Relaxed surfaces of MnSi5Ru6 (P-3m1)

Miller indices refer to the conventional cell with roughly a = 4.1 Å, c = 10.1 Å. A slab's termination, or an adsorbate's site, needn't be the most stable one. Unless it was free, the lattice is the bulk crystal's, which may come from another functional.

A (01-15) slab (6 Mn, 36 Ru and 30 Si atoms, net moment 25.4 μB), relaxed in r2SCAN with the first 27 atoms held:
72
Lattice="4.1378 0 0 -2.0689 20.5799 0 0 0 24.9418" pbc="T T F"
Si 0 1.281 10.625
Si 2.069 8.078 10.736
Si 0 14.97 10.68
Ru 2.069 10.655 11.033
Ru 0 17.456 11.137
Ru 0 3.695 11.21
Si 2.069 13.114 11.537
Mn 0 6.24 11.562
Si 0 19.946 11.586
Ru 0 8.785 11.914
Ru 2.069 15.604 11.987
Ru 2.069 1.825 12.091
Si 2.069 4.401 12.388
Si 2.069 18.09 12.443
Si 0 11.198 12.499
Ru 0 13.774 12.796
Ru 2.069 20.575 12.9
Ru 2.069 6.814 12.973
Si 0 2.486 13.349
Mn 2.069 9.36 13.325
Si 0 16.233 13.3
Ru 2.069 11.905 13.677
Ru 0 18.723 13.749
Ru 0 4.945 13.854
Si 2.069 0.63 14.206
Si 0 7.521 14.151
Si 2.069 14.318 14.262
Si 2.069 2.025 7.436
Ru 2.069 4.495 7.729
Ru 0 11.375 7.763
Ru 2.069 17.881 7.832
Mn 2.069 20.477 7.864
Si 2.069 6.932 8.141
Si 0 13.738 8.204
Ru 0 2.493 8.453
Ru 2.069 9.332 8.563
Ru 0 16.19 8.634
Si 0 18.75 8.838
Si 2.069 11.828 8.911
Si 0 4.906 8.966
Ru 0 7.434 9.284
Ru 2.069 0.546 9.421
Ru 2.069 14.255 9.356
Si 0 9.939 9.68
Mn 2.069 3.126 9.825
Si 2.069 16.757 9.827
Ru 2.069 5.661 10.255
Ru 0 12.49 10.322
Ru 2.069 19.306 10.349
Ru 2.069 16.871 14.536
Ru 2.069 3.107 14.571
Ru 0 9.93 14.645
Si 2.069 5.576 15.08
Mn 0 12.48 15.057
Si 2.069 19.42 15.054
Ru 0 1.332 15.521
Ru 0 15.057 15.466
Ru 2.069 8.156 15.656
Si 2.069 10.708 15.937
Si 0 3.758 16.038
Si 0 17.432 16.046
Ru 0 19.981 16.251
Ru 0 6.299 16.407
Ru 2.069 13.114 16.437
Si 2.069 1.818 16.702
Si 0 8.741 16.793
Mn 2.069 15.707 17.027
Ru 2.069 4.321 17.099
Ru 2.069 18.302 17.057
Ru 0 11.113 17.173
Si 0 13.597 17.448
Si 2.069 6.648 17.575
